Relaxed crystal structures

LiTiTe2 (P-3m1), relaxed in r2SCAN+D4:
{"group": "P-3m1", "cell": {"a": 3.984, "c": 6.848}, "sites": [["Ti", "1a", 0, 0, 0], ["Li", "1b", 0, 0, 0.5], ["Te", "2d", "1/3", "2/3", 0.2393]]}

Ti3Te4 (P-3m1), relaxed in r2SCAN+D4:
{"group": "P-3m1", "cell": {"a": 3.885, "c": 13.49}, "sites": [["Ti", "1a", 0, 0, 0], ["Te", "2d", "1/3", "2/3", 0.1268], ["Ti", "2c", 0, 0, 0.2601], ["Te", "2d", "2/3", "1/3", 0.3778]]}

Ti2AsTe2 (P-3m1), relaxed in r2SCAN+D4:
{"group": "P-3m1", "cell": {"a": 3.709, "c": 9.868}, "sites": [["As", "1a", 0, 0, 0], ["Ti", "2d", "1/3", "2/3", 0.1435], ["Te", "2d", "2/3", "1/3", 0.322]]}

Ti2SbTe2 (P-3m1), relaxed in r2SCAN+D4:
{"group": "P-3m1", "cell": {"a": 3.852, "c": 10.052}, "sites": [["Sb", "1a", 0, 0, 0], ["Ti", "2d", "1/3", "2/3", 0.1637], ["Te", "2d", "2/3", "1/3", 0.3288]]}

RhTe (P63/mmc), relaxed in r2SCAN+D4:
{"group": "P6_3/mmc", "cell": {"a": 4.005, "c": 5.687}, "sites": [["Rh", "2a", 0, 0, 0], ["Te", "2c", "1/3", "2/3", 0.25]]}

LiNb2Te4 (P-3m1), relaxed in r2SCAN+D4:
{"group": "P-3m1", "cell": {"a": 3.746, "c": 14.209}, "sites": [["Li", "1a", 0, 0, 0], ["Te", "2d", "1/3", "2/3", 0.1337], ["Nb", "2c", 0, 0, 0.2602], ["Te", "2d", "1/3", "2/3", 0.3852]]}

CuNb2Te4 (P-3m1), relaxed in r2SCAN+D4:
{"group": "P-3m1", "cell": {"a": 3.783, "c": 13.646}, "sites": [["Cu", "1a", 0, 0, 0], ["Te", "2d", "1/3", "2/3", 0.1191], ["Nb", "2c", 0, 0, 0.2488], ["Te", "2d", "1/3", "2/3", 0.379]]}

LiNb3Te6 (P-3m1), relaxed in r2SCAN+D4:
{"group": "P-3m1", "cell": {"a": 3.732, "c": 21.048}, "sites": [["Li", "1a", 0, 0, 0], ["Te", "2d", "1/3", "2/3", 0.0908], ["Nb", "2c", 0, 0, 0.1766], ["Te", "2d", "1/3", "2/3", 0.2609], ["Te", "2d", "2/3", "1/3", 0.4145], ["Nb", "1b", 0, 0, 0.5]]}

LiNb2Te4 (P-3m1), relaxed in r2SCAN+D4:
{"group": "P-3m1", "cell": {"a": 3.734, "c": 14.485}, "sites": [["Li", "1a", 0, 0, 0], ["Te", "2d", "1/3", "2/3", 0.1344], ["Nb", "2d", "2/3", "1/3", 0.2598], ["Te", "2d", "1/3", "2/3", 0.3829]]}

RhTi2Te4 (P-3m1), relaxed in r2SCAN+D4:
{"group": "P-3m1", "cell": {"a": 3.885, "c": 12.815}, "sites": [["Rh", "1a", 0, 0, 0], ["Te", "2d", "1/3", "2/3", 0.1147], ["Ti", "2c", 0, 0, 0.2478], ["Te", "2d", "2/3", "1/3", 0.3743]]}

Ta2Nb3Te10 (P-3m1), relaxed in r2SCAN+D4:
{"group": "P-3m1", "cell": {"a": 3.701, "c": 34.989}, "sites": [["Nb", "1a", 0, 0, 0], ["Te", "2d", "2/3", "1/3", 0.0518], ["Te", "2d", "1/3", "2/3", 0.1484], ["Ta", "2c", 0, 0, 0.2001], ["Te", "2d", "1/3", "2/3", 0.2518], ["Te", "2d", "2/3", "1/3", 0.3485], ["Nb", "2c", 0, 0, 0.4002], ["Te", "2d", "1/3", "2/3", 0.4521]]}

Nb2AsTe2 (P-3m1), relaxed in r2SCAN+D4:
{"group": "P-3m1", "cell": {"a": 3.567, "c": 42.682}, "sites": [["Te", "2d", "1/3", "2/3", 0.0421], ["Nb", "2c", 0, 0, 0.0861], ["As", "2d", "1/3", "2/3", 0.1251], ["Nb", "2c", 0, 0, 0.1641], ["Te", "2d", "1/3", "2/3", 0.2081], ["Te", "2d", "2/3", "1/3", 0.2919], ["Nb", "2d", "1/3", "2/3", 0.3359], ["As", "2d", "2/3", "1/3", 0.3749], ["Nb", "2d", "1/3", "2/3", 0.4139], ["Te", "2d", "2/3", "1/3", 0.4579]]}
